Relaxed structures from a DFT study of the etch step (*O)SiF3 + SF4(g) → *OSF3 + SiF4(g) (SF4 breaking the last Si-O back bond; once the site has reacted with 2 HF) on α-cristobalite SiO2(101) with 4.9 single silanols per nm²

They can include metastable forms, forms that only their symmetry keeps from distorting, and reference structures, such as a clean host or a free molecule. Many lattices were held, and may come from another functional. Learned potentials proposed many of the starting structures, and made any amorphous part.

A slab (7 F, 17 H, 63 O, 1 S and 32 Si atoms), relaxed in r2SCAN+rVV10 with the first 40 atoms held:
120
Lattice="12.8567 0 0 -2.0524 12.6918 0 0 0 25" pbc="T T F"
H 7.08 2.814 6
H 3.353 5.987 6
H -0.375 9.16 6
H 8.755 12.333 6
H 1.73 0.184 6.474
H 10.859 3.357 6.474
H 7.132 6.53 6.474
H 3.405 9.703 6.474
O 5.86 1.102 7.332
O 2.133 4.275 7.332
O 11.262 7.448 7.332
O 7.535 10.621 7.332
Si 6.589 2.542 7.355
Si 2.862 5.715 7.355
Si -0.866 8.888 7.355
Si 8.264 12.061 7.355
Si 2.254 0.295 7.843
O 9.267 0.518 7.774
Si 11.383 3.467 7.843
O 5.539 3.691 7.774
Si 7.656 6.64 7.843
O 1.812 6.864 7.774
Si 3.929 9.813 7.843
O 10.941 10.037 7.774
O 0 2.816 7.898
O 9.129 5.989 7.898
O 5.402 9.162 7.898
O 1.675 12.335 7.898
Si 5.232 0.017 8.345
O 2.383 1.84 8.29
Si 1.505 3.19 8.345
O 11.512 5.013 8.29
Si 10.634 6.363 8.345
O 7.785 8.186 8.29
Si 6.907 9.536 8.345
O 4.058 11.358 8.29
O 7.806 2.577 8.414
O 4.078 5.75 8.414
O 0.351 8.923 8.414
O 9.481 12.096 8.414
Si 10.775 11.237 8.843
Si 9.106 1.719 8.85
O 10.409 2.672 8.868
Si 5.378 4.892 8.852
O 6.679 5.849 8.861
Si 1.651 8.066 8.857
O 2.955 9.02 8.863
O -0.777 12.19 8.867
O 1.534 3.864 9.811
O 10.676 7.057 9.8
O 6.944 10.153 9.832
O 5.266 0.609 9.85
O 5.203 4.294 10.34
O 10.513 10.651 10.325
O 8.933 1.126 10.362
O 1.457 7.512 10.362
H 5.476 12.043 10.959
O 9.072 5.549 11.188
Si 9.963 6.894 11.229
O 1.629 11.721 11.227
Si 4.521 0.42 11.281
O 0.108 2.241 11.261
Si 0.885 3.663 11.269
Si 6.225 9.996 11.272
O 5.414 8.607 11.362
O 5.204 11.253 11.447
O 3.554 1.698 11.525
O 9.008 8.154 11.54
O -0.14 4.869 11.59
Si 9.484 1.541 11.838
Si 11.028 10.888 11.834
Si 5.682 4.547 11.87
Si 1.917 7.758 11.902
O 9.646 3.135 11.988
O -0.401 10.181 12.039
O 7.17 3.96 12.117
O 10.907 0.856 12.154
O 5.767 6.126 12.182
O 3.372 7.12 12.161
O -1.644 12.46 12.153
Si 8.702 4.42 12.289
O 2.013 9.327 12.265
Si 12.479 1.162 12.363
O 2.045 3.684 12.394
O 11.104 6.831 12.372
Si 4.92 7.482 12.434
O 7.378 10.059 12.406
Si 1.116 10.669 12.354
O 5.568 0.42 12.517
H 4.109 12.341 12.524
Si 3.359 2.785 12.715
Si -0.416 5.991 12.73
Si 8.7 9.199 12.739
O 4.642 3.762 12.826
O 0.842 6.994 12.846
O 8.406 0.974 12.899
O 9.96 10.224 12.867
O 8.98 4.985 13.788
O 1.224 11.399 13.795
O -0.107 1.728 13.867
O 5.103 8.014 13.946
O 2.993 2.033 14.112
H 9.901 4.962 14.092
O -0.808 5.28 14.145
O 8.385 8.429 14.133
H 0.823 1.723 14.152
H 3.514 1.25 14.334
H 8.795 7.573 14.297
H 5.994 8.205 14.262
Si 7.921 1.055 14.419
H 0.465 11.361 14.393
H -0.266 4.55 14.46
F 6.819 2.144 14.643
F 5.304 12.354 14.855
F 9.133 1.437 15.344
S 10.039 11.774 15.269
F -1.074 11.91 15.303
F 8.41 11.556 15.404
F 10.241 10.35 15.86
F 10.026 12.605 16.58

A slab (7 F, 17 H, 63 O, 1 S and 32 Si atoms), relaxed in r2SCAN+rVV10 with the first 40 atoms held:
120
Lattice="12.8567 0 0 -2.0524 12.6918 0 0 0 25" pbc="T T F"
H 7.08 2.814 6
H 3.353 5.987 6
H -0.375 9.16 6
H 8.755 12.333 6
H 1.73 0.184 6.474
H 10.859 3.357 6.474
H 7.132 6.53 6.474
H 3.405 9.703 6.474
O 5.86 1.102 7.332
O 2.133 4.275 7.332
O 11.262 7.448 7.332
O 7.535 10.621 7.332
Si 6.589 2.542 7.355
Si 2.862 5.715 7.355
Si -0.866 8.888 7.355
Si 8.264 12.061 7.355
Si 2.254 0.295 7.843
O 9.267 0.518 7.774
Si 11.383 3.467 7.843
O 5.539 3.691 7.774
Si 7.656 6.64 7.843
O 1.812 6.864 7.774
Si 3.929 9.813 7.843
O 10.941 10.037 7.774
O 0 2.816 7.898
O 9.129 5.989 7.898
O 5.402 9.162 7.898
O 1.675 12.335 7.898
Si 5.232 0.017 8.345
O 2.383 1.84 8.29
Si 1.505 3.19 8.345
O 11.512 5.013 8.29
Si 10.634 6.363 8.345
O 7.785 8.186 8.29
Si 6.907 9.536 8.345
O 4.058 11.358 8.29
O 7.806 2.577 8.414
O 4.078 5.75 8.414
O 0.351 8.923 8.414
O 9.481 12.096 8.414
Si 9.105 1.719 8.85
O 10.409 2.67 8.869
Si 5.378 4.892 8.853
O 6.679 5.85 8.861
Si 1.65 8.064 8.853
O 2.953 9.021 8.864
Si 10.778 11.237 8.851
O -0.776 12.192 8.864
O 1.54 3.875 9.803
O 10.672 7.055 9.801
O 6.954 10.151 9.831
O 5.253 0.607 9.853
O 5.202 4.301 10.343
O 1.453 7.485 10.348
O 10.543 10.679 10.348
O 8.915 1.127 10.36
H 5.52 12.041 10.896
O 0.106 2.241 11.223
O 9.062 5.564 11.2
Si 9.961 6.905 11.234
O 1.579 11.734 11.215
Si 4.507 0.412 11.284
Si 0.877 3.666 11.252
Si 6.229 9.996 11.267
O 5.39 8.622 11.35
O 5.227 11.276 11.414
O 9.019 8.174 11.544
O 3.566 1.697 11.567
O -0.155 4.867 11.569
Si 9.467 1.546 11.836
Si 5.678 4.563 11.873
Si 1.914 7.73 11.884
Si 11.029 10.919 11.872
O 9.63 3.14 11.982
O 10.896 0.868 12.129
O 7.161 3.969 12.127
O -0.399 10.222 12.107
O 5.775 6.144 12.18
O 3.371 7.101 12.151
O 2.023 9.308 12.211
O -1.651 12.491 12.202
Si 8.695 4.429 12.296
Si 1.138 10.653 12.348
Si 12.462 1.195 12.353
O 2.037 3.697 12.376
O 11.106 6.834 12.374
Si 4.913 7.491 12.424
O 7.365 10.049 12.411
H 4.169 12.317 12.403
O 5.568 0.344 12.509
Si 3.348 2.81 12.73
Si -0.423 5.977 12.723
O 4.629 3.792 12.831
O 0.839 6.979 12.837
Si 8.701 9.211 12.752
O 8.396 0.976 12.902
O 9.948 10.246 12.879
O -0.161 1.848 13.827
O 8.978 4.983 13.797
O 1.29 11.297 13.832
O 5.08 8.042 13.932
O 2.961 2.096 14.14
H 9.901 4.963 14.096
O -0.804 5.24 14.126
O 8.379 8.422 14.133
H 0.733 1.756 14.195
H 8.804 7.574 14.3
H 5.97 8.23 14.256
H 2.136 11.18 14.274
Si 7.841 1.045 14.397
H 3.457 1.312 14.401
H -0.339 4.428 14.357
F 6.724 2.129 14.576
F 5.198 12.344 14.808
F 8.142 11.524 15.094
S 9.757 11.962 15.288
F 9.001 1.433 15.383
F -1.502 12.325 15.665
F 9.982 10.576 15.964
F 11.379 0.114 16.523

A slab (3 F, 17 H, 63 O, 1 S and 31 Si atoms), relaxed in r2SCAN+rVV10 with the first 40 atoms held:
115
Lattice="12.8567 0 0 -2.0524 12.6918 0 0 0 25" pbc="T T F"
H 7.08 2.814 6
H 3.353 5.987 6
H -0.375 9.16 6
H 8.755 12.333 6
H 1.73 0.184 6.474
H 10.859 3.357 6.474
H 7.132 6.53 6.474
H 3.405 9.703 6.474
O 5.86 1.102 7.332
O 2.133 4.275 7.332
O 11.262 7.448 7.332
O 7.535 10.621 7.332
Si 6.589 2.542 7.355
Si 2.862 5.715 7.355
Si -0.866 8.888 7.355
Si 8.264 12.061 7.355
Si 2.254 0.295 7.843
O 9.267 0.518 7.774
Si 11.383 3.467 7.843
O 5.539 3.691 7.774
Si 7.656 6.64 7.843
O 1.812 6.864 7.774
Si 3.929 9.813 7.843
O 10.941 10.037 7.774
O 0 2.816 7.898
O 9.129 5.989 7.898
O 5.402 9.162 7.898
O 1.675 12.335 7.898
Si 5.232 0.017 8.345
O 2.383 1.84 8.29
Si 1.505 3.19 8.345
O 11.512 5.013 8.29
Si 10.634 6.363 8.345
O 7.785 8.186 8.29
Si 6.907 9.536 8.345
O 4.058 11.358 8.29
O 7.806 2.577 8.414
O 4.078 5.75 8.414
O 0.351 8.923 8.414
O 9.481 12.096 8.414
Si 9.106 1.72 8.843
O 10.408 2.671 8.87
Si 5.374 4.892 8.851
O 6.68 5.842 8.863
Si 1.652 8.066 8.852
O 2.953 9.024 8.862
Si 10.778 11.238 8.851
O -0.773 12.19 8.863
O 1.536 3.889 9.796
O 10.663 7.011 9.823
O 6.945 10.159 9.828
O 5.284 0.601 9.853
O 5.156 4.298 10.334
O 1.467 7.499 10.35
O 10.545 10.687 10.349
O 8.937 1.112 10.354
H 5.329 11.947 10.904
O 0.138 2.233 11.216
Si 0.883 3.673 11.25
Si 4.525 0.451 11.278
O 9.015 5.593 11.284
Si 9.981 6.891 11.279
O 5.483 8.537 11.339
Si 6.225 9.968 11.265
O 1.632 11.754 11.264
O 5.13 11.161 11.43
O 3.533 1.717 11.471
O -0.163 4.853 11.584
O 9.069 8.189 11.567
Si 9.543 1.549 11.791
O 9.611 3.134 11.935
Si 5.66 4.507 11.859
Si 1.934 7.733 11.885
Si 11.052 10.921 11.869
O 7.136 3.869 12.033
O 10.948 0.872 12.129
O 3.395 7.103 12.137
O -0.373 10.207 12.066
O 5.778 6.073 12.22
O 2.04 9.308 12.247
O -1.597 12.491 12.195
Si 8.644 4.393 12.289
Si 1.157 10.653 12.349
Si 12.52 1.192 12.363
O 2.05 3.707 12.368
O 11.127 6.791 12.413
Si 4.945 7.448 12.424
O 7.38 10.071 12.395
O 5.552 0.536 12.526
Si 3.334 2.776 12.687
Si 8.724 9.245 12.748
H 4.071 12.46 12.681
O 8.442 0.83 12.845
O 4.635 3.725 12.836
Si -0.381 5.955 12.766
O 0.852 7 12.829
O 9.968 10.277 12.881
O -0.105 1.851 13.828
O 8.894 4.913 13.802
O 1.331 11.365 13.807
O 5.113 8.016 13.928
H 0.817 1.878 14.134
O 2.942 1.985 14.059
O 8.383 8.476 14.14
H 3.378 1.136 14.21
H -0.608 4.283 14.239
O -0.52 5.242 14.207
H 6.008 8.212 14.233
F 5.458 12.017 14.283
S 8.356 0.764 14.388
H 9.081 4.217 14.445
H 8.9 7.697 14.372
F 9.409 2.189 14.521
H 1.403 10.793 14.576
F 7.568 12.626 14.804

A slab (3 F, 17 H, 63 O, 1 S and 31 Si atoms), relaxed in r2SCAN+rVV10 with the first 40 atoms held:
115
Lattice="12.8567 0 0 -2.0524 12.6918 0 0 0 25" pbc="T T F"
H 7.08 2.814 6
H 3.353 5.987 6
H -0.375 9.16 6
H 8.755 12.333 6
H 1.73 0.184 6.474
H 10.859 3.357 6.474
H 7.132 6.53 6.474
H 3.405 9.703 6.474
O 5.86 1.102 7.332
O 2.133 4.275 7.332
O 11.262 7.448 7.332
O 7.535 10.621 7.332
Si 6.589 2.542 7.355
Si 2.862 5.715 7.355
Si -0.866 8.888 7.355
Si 8.264 12.061 7.355
Si 2.254 0.295 7.843
O 9.267 0.518 7.774
Si 11.383 3.467 7.843
O 5.539 3.691 7.774
Si 7.656 6.64 7.843
O 1.812 6.864 7.774
Si 3.929 9.813 7.843
O 10.941 10.037 7.774
O 0 2.816 7.898
O 9.129 5.989 7.898
O 5.402 9.162 7.898
O 1.675 12.335 7.898
Si 5.232 0.017 8.345
O 2.383 1.84 8.29
Si 1.505 3.19 8.345
O 11.512 5.013 8.29
Si 10.634 6.363 8.345
O 7.785 8.186 8.29
Si 6.907 9.536 8.345
O 4.058 11.358 8.29
O 7.806 2.577 8.414
O 4.078 5.75 8.414
O 0.351 8.923 8.414
O 9.481 12.096 8.414
Si 9.106 1.72 8.846
Si 10.778 11.237 8.849
O 10.409 2.671 8.87
Si 5.378 4.893 8.852
O 6.679 5.848 8.861
Si 1.651 8.065 8.854
O 2.953 9.021 8.864
O -0.774 12.191 8.864
O 1.544 3.887 9.797
O 10.654 7.044 9.808
O 6.936 10.158 9.827
O 5.271 0.596 9.857
O 5.203 4.294 10.341
O 10.544 10.672 10.341
O 8.931 1.126 10.36
O 1.452 7.495 10.353
H 5.324 11.99 10.949
O 0.142 2.222 11.205
Si 0.88 3.663 11.243
O 9.049 5.547 11.218
Si 9.947 6.893 11.246
Si 4.505 0.456 11.281
O 5.44 8.561 11.342
Si 6.196 9.986 11.257
O 1.628 11.747 11.283
O 5.098 11.173 11.411
O 3.503 1.724 11.451
O -0.174 4.845 11.557
O 9.001 8.158 11.565
Si 9.546 1.536 11.804
Si 5.673 4.528 11.876
Si 1.912 7.713 11.893
Si 11.043 10.902 11.863
O 9.616 3.12 11.981
O 10.958 0.853 12.095
O 7.154 3.93 12.137
O 3.374 7.09 12.146
O -0.382 10.191 12.07
O 5.765 6.1 12.215
O -1.597 12.471 12.186
Si 8.682 4.408 12.309
O 2.011 9.283 12.269
Si 12.525 1.175 12.35
O 2.031 3.709 12.378
O 11.102 6.82 12.377
Si 4.92 7.464 12.425
O 7.356 10.085 12.383
Si 1.146 10.642 12.363
O 5.509 0.595 12.539
Si 3.33 2.782 12.674
Si -0.433 5.95 12.719
Si 8.687 9.239 12.737
O 8.443 0.8 12.842
O 4.625 3.737 12.82
O 0.838 6.945 12.835
H 4.036 12.551 12.783
O 9.95 10.248 12.86
O -0.072 1.83 13.813
O 8.958 4.962 13.808
O 1.323 11.346 13.823
O 5.08 8.028 13.931
H 0.849 1.794 14.12
O 2.958 1.993 14.054
H 9.869 4.89 14.133
O -0.8 5.201 14.12
O 8.338 8.489 14.137
H 3.458 1.187 14.233
H 5.97 8.253 14.233
H -0.383 4.349 14.298
H 8.792 7.666 14.344
F 5.307 12.084 14.271
S 8.458 0.685 14.394
F 9.708 1.867 14.49
H 1.414 10.772 14.587
F 7.516 12.304 14.688

A slab (3 F, 17 H, 63 O, 1 S and 31 Si atoms), relaxed in r2SCAN+rVV10 with the first 40 atoms held:
115
Lattice="12.8567 0 0 -2.0524 12.6918 0 0 0 25" pbc="T T F"
H 7.08 2.814 6
H 3.353 5.987 6
H -0.375 9.16 6
H 8.755 12.333 6
H 1.73 0.184 6.474
H 10.859 3.357 6.474
H 7.132 6.53 6.474
H 3.405 9.703 6.474
O 5.86 1.102 7.332
O 2.133 4.275 7.332
O 11.262 7.448 7.332
O 7.535 10.621 7.332
Si 6.589 2.542 7.355
Si 2.862 5.715 7.355
Si -0.866 8.888 7.355
Si 8.264 12.061 7.355
Si 2.254 0.295 7.843
O 9.267 0.518 7.774
Si 11.383 3.467 7.843
O 5.539 3.691 7.774
Si 7.656 6.64 7.843
O 1.812 6.864 7.774
Si 3.929 9.813 7.843
O 10.941 10.037 7.774
O 0 2.816 7.898
O 9.129 5.989 7.898
O 5.402 9.162 7.898
O 1.675 12.335 7.898
Si 5.232 0.017 8.345
O 2.383 1.84 8.29
Si 1.505 3.19 8.345
O 11.512 5.013 8.29
Si 10.634 6.363 8.345
O 7.785 8.186 8.29
Si 6.907 9.536 8.345
O 4.058 11.358 8.29
O 7.806 2.577 8.414
O 4.078 5.75 8.414
O 0.351 8.923 8.414
O 9.481 12.096 8.414
Si 9.105 1.718 8.846
O 10.407 2.673 8.869
Si 5.374 4.89 8.854
O 6.683 5.84 8.864
Si 1.653 8.067 8.851
O 2.956 9.022 8.865
Si 10.779 11.238 8.85
O -0.773 12.19 8.866
O 5.258 0.651 9.825
O 1.544 3.87 9.806
O 10.689 6.994 9.828
O 6.894 10.189 9.823
O 5.162 4.3 10.343
O 10.552 10.677 10.348
O 8.952 1.124 10.359
O 1.466 7.507 10.352
O 0.19 2.178 11.237
O 5.716 8.327 11.248
Si 4.573 0.419 11.265
Si 0.922 3.625 11.268
O 9.112 5.506 11.3
Si 10.047 6.828 11.294
Si 6.291 9.846 11.278
O 1.752 11.682 11.252
O 3.489 1.585 11.557
O -0.134 4.791 11.625
O 9.112 8.102 11.602
O 5.111 10.909 11.632
Si 9.582 1.483 11.795
Si 5.694 4.418 11.868
Si 1.996 7.7 11.872
Si -1.752 10.875 11.856
O 9.663 3.058 12.035
O 7.186 3.793 11.984
O 3.478 7.088 12.033
O -0.306 10.171 11.998
O 10.987 0.794 12.102
H 6.545 0.164 12.187
O -1.549 12.438 12.218
Si 8.681 4.324 12.301
O 5.805 5.954 12.341
O 2.092 9.26 12.298
Si 1.215 10.613 12.334
O 5.692 0.549 12.429
Si 12.552 1.132 12.37
O 2.102 3.668 12.372
O 11.207 6.758 12.416
Si 5.031 7.371 12.372
O 7.47 10.006 12.38
H 4.869 10.887 12.569
Si 3.349 2.7 12.725
O 4.691 3.593 12.83
Si -0.307 5.917 12.786
O 0.955 6.926 12.833
Si 8.8 9.179 12.767
O 8.496 0.731 12.861
O 10.057 10.196 12.885
O -0.127 1.782 13.844
O 8.865 4.879 13.816
O 5.141 8.081 13.826
O 1.337 11.357 13.785
O 2.946 1.966 14.126
H 0.785 1.864 14.167
H 6.027 8.212 14.188
O 8.45 8.441 14.173
H 3.297 1.076 14.256
H 12.095 4.343 14.305
O -0.432 5.246 14.251
F 5.602 11.801 14.257
S 8.403 0.626 14.401
H 8.943 7.645 14.403
H 8.944 4.195 14.492
F 9.328 2.103 14.599
H 1.354 10.8 14.567
F 7.661 12.56 14.808

A slab (3 F, 17 H, 63 O, 1 S and 31 Si atoms), relaxed in r2SCAN+rVV10 with the first 40 atoms held:
115
Lattice="12.8567 0 0 -2.0524 12.6918 0 0 0 25" pbc="T T F"
H 7.08 2.814 6
H 3.353 5.987 6
H -0.375 9.16 6
H 8.755 12.333 6
H 1.73 0.184 6.474
H 10.859 3.357 6.474
H 7.132 6.53 6.474
H 3.405 9.703 6.474
O 5.86 1.102 7.332
O 2.133 4.275 7.332
O 11.262 7.448 7.332
O 7.535 10.621 7.332
Si 6.589 2.542 7.355
Si 2.862 5.715 7.355
Si -0.866 8.888 7.355
Si 8.264 12.061 7.355
Si 2.254 0.294 7.843
O 9.266 0.518 7.774
Si 11.383 3.467 7.843
O 5.539 3.691 7.774
Si 7.656 6.64 7.843
O 1.812 6.864 7.774
Si 3.929 9.813 7.843
O 10.942 10.037 7.774
O 0 2.816 7.898
O 9.129 5.989 7.898
O 5.402 9.162 7.898
O 1.675 12.335 7.898
Si 5.232 0.017 8.345
O 2.383 1.84 8.29
Si 1.505 3.19 8.345
O 11.512 5.013 8.29
Si 10.634 6.363 8.345
O 7.785 8.186 8.29
Si 6.907 9.536 8.345
O 4.058 11.358 8.29
O 7.806 2.577 8.414
O 4.078 5.75 8.414
O 0.351 8.923 8.414
O 9.48 12.096 8.414
Si 9.106 1.72 8.844
O 10.409 2.671 8.87
Si 5.374 4.892 8.851
O 6.68 5.843 8.863
Si 1.653 8.066 8.854
O 2.954 9.024 8.864
Si 10.778 11.238 8.852
O -0.773 12.19 8.864
O 1.541 3.888 9.797
O 10.667 7.017 9.821
O 6.943 10.158 9.829
O 5.286 0.602 9.852
O 5.152 4.295 10.331
O 8.94 1.116 10.357
O 1.469 7.5 10.352
O 10.544 10.69 10.35
H 5.326 11.945 10.891
O 0.135 2.237 11.217
Si 0.887 3.674 11.25
Si 4.524 0.451 11.276
O 9.013 5.603 11.278
Si 9.984 6.899 11.275
O 5.48 8.542 11.348
Si 6.226 9.971 11.268
O 1.632 11.752 11.26
O 5.134 11.168 11.432
O 3.528 1.714 11.468
O -0.155 4.858 11.579
O 9.075 8.199 11.565
Si 9.544 1.56 11.793
O 9.616 3.145 11.932
Si 5.661 4.505 11.855
Si 1.933 7.734 11.889
Si 11.051 10.925 11.87
O 7.141 3.873 12.023
O 10.946 0.88 12.139
O 3.394 7.106 12.145
O -0.374 10.21 12.065
O 5.774 6.071 12.215
O -1.598 12.496 12.194
Si 8.645 4.402 12.283
O 2.037 9.308 12.251
Si 1.156 10.655 12.348
Si 12.52 1.197 12.366
O 2.052 3.705 12.371
O 11.128 6.795 12.41
Si 4.946 7.447 12.428
O 7.382 10.076 12.396
O 5.549 0.538 12.524
Si 3.337 2.773 12.686
Si 8.726 9.249 12.75
H 4.079 12.47 12.675
O 8.435 0.849 12.846
O 4.641 3.718 12.833
Si -0.383 5.954 12.763
O 0.852 6.997 12.833
O 9.967 10.284 12.885
O -0.094 1.857 13.829
O 8.886 4.929 13.796
O 1.33 11.367 13.806
O 5.122 8.005 13.935
H 0.827 1.861 14.139
O 2.952 1.982 14.06
O 8.384 8.474 14.138
H 3.401 1.14 14.215
H -0.536 4.267 14.23
O -0.549 5.23 14.198
H 6.019 8.197 14.236
F 5.424 12.058 14.291
S 8.345 0.793 14.388
H 9.11 4.242 14.437
H 8.894 7.689 14.363
F 9.422 2.201 14.516
H 1.405 10.794 14.573
F 7.541 12.635 14.811

A slab (3 F, 17 H, 63 O, 1 S and 31 Si atoms), relaxed in r2SCAN+rVV10 with the first 40 atoms held:
115
Lattice="12.8567 0 0 -2.0524 12.6918 0 0 0 25" pbc="T T F"
H 7.08 2.814 6
H 3.353 5.987 6
H -0.375 9.16 6
H 8.755 12.333 6
H 1.73 0.184 6.474
H 10.859 3.357 6.474
H 7.132 6.53 6.474
H 3.405 9.703 6.474
O 5.86 1.102 7.332
O 2.133 4.275 7.332
O 11.262 7.448 7.332
O 7.535 10.621 7.332
Si 6.589 2.542 7.355
Si 2.862 5.715 7.355
Si -0.866 8.888 7.355
Si 8.264 12.061 7.355
Si 2.254 0.295 7.843
O 9.267 0.518 7.774
Si 11.383 3.467 7.843
O 5.539 3.691 7.774
Si 7.656 6.64 7.843
O 1.812 6.864 7.774
Si 3.929 9.813 7.843
O 10.941 10.037 7.774
O 0 2.816 7.898
O 9.129 5.989 7.898
O 5.402 9.162 7.898
O 1.675 12.335 7.898
Si 5.232 0.017 8.345
O 2.383 1.84 8.29
Si 1.505 3.19 8.345
O 11.512 5.013 8.29
Si 10.634 6.363 8.345
O 7.785 8.186 8.29
Si 6.907 9.536 8.345
O 4.058 11.358 8.29
O 7.806 2.577 8.414
O 4.078 5.75 8.414
O 0.351 8.923 8.414
O 9.481 12.096 8.414
Si 9.107 1.721 8.848
Si 10.777 11.237 8.849
O 10.409 2.674 8.869
Si 5.379 4.892 8.853
O 6.679 5.85 8.863
Si 1.651 8.065 8.855
O 2.953 9.022 8.865
O -0.774 12.19 8.865
O 1.543 3.879 9.802
O 10.659 7.041 9.808
O 6.936 10.153 9.832
O 5.257 0.599 9.855
O 5.207 4.291 10.341
O 10.533 10.669 10.339
O 8.928 1.133 10.356
O 1.455 7.499 10.356
H 5.455 12.018 11.027
O 0.16 2.2 11.217
O 9.097 5.484 11.206
Si 9.953 6.856 11.241
Si 4.499 0.439 11.279
Si 0.884 3.647 11.25
O 5.411 8.571 11.332
Si 6.21 9.971 11.266
O 1.609 11.736 11.264
O 3.512 1.707 11.492
O 5.158 11.201 11.455
O -0.172 4.828 11.571
O 8.981 8.102 11.562
Si 9.5 1.487 11.84
Si 5.679 4.529 11.875
Si 1.91 7.715 11.897
Si 11.03 10.881 11.864
O 10.948 0.84 12.089
O 9.615 3.072 12.085
O 7.158 3.937 12.144
O -0.391 10.171 12.059
O 5.766 6.105 12.202
O 3.371 7.093 12.16
O -1.615 12.446 12.208
Si 12.507 1.156 12.349
Si 8.694 4.384 12.329
O 2.008 9.285 12.277
O 2.038 3.706 12.384
O 11.107 6.811 12.376
Si 4.919 7.465 12.422
O 7.361 10.034 12.402
Si 1.129 10.638 12.353
O 5.528 0.508 12.527
H 4.126 12.483 12.564
Si 3.335 2.784 12.696
Si -0.429 5.943 12.722
Si 8.692 9.18 12.742
O 8.427 0.769 12.839
O 4.632 3.741 12.825
O 0.838 6.94 12.836
O 9.951 10.195 12.854
O -0.115 1.813 13.819
O 8.96 5.002 13.81
O 1.292 11.359 13.807
O 5.11 8.033 13.924
H 0.801 1.79 14.14
O 2.964 2.011 14.083
H 9.879 4.978 14.118
O -0.806 5.209 14.129
O 8.35 8.42 14.138
H 6.014 8.17 14.235
H 3.432 1.183 14.254
H -0.375 4.37 14.33
H 8.768 7.57 14.315
S 8.188 0.466 14.477
H 1.334 10.799 14.586
F 7.617 12.649 14.618
F 8.393 1.998 14.789
F 8.052 0.246 16.143
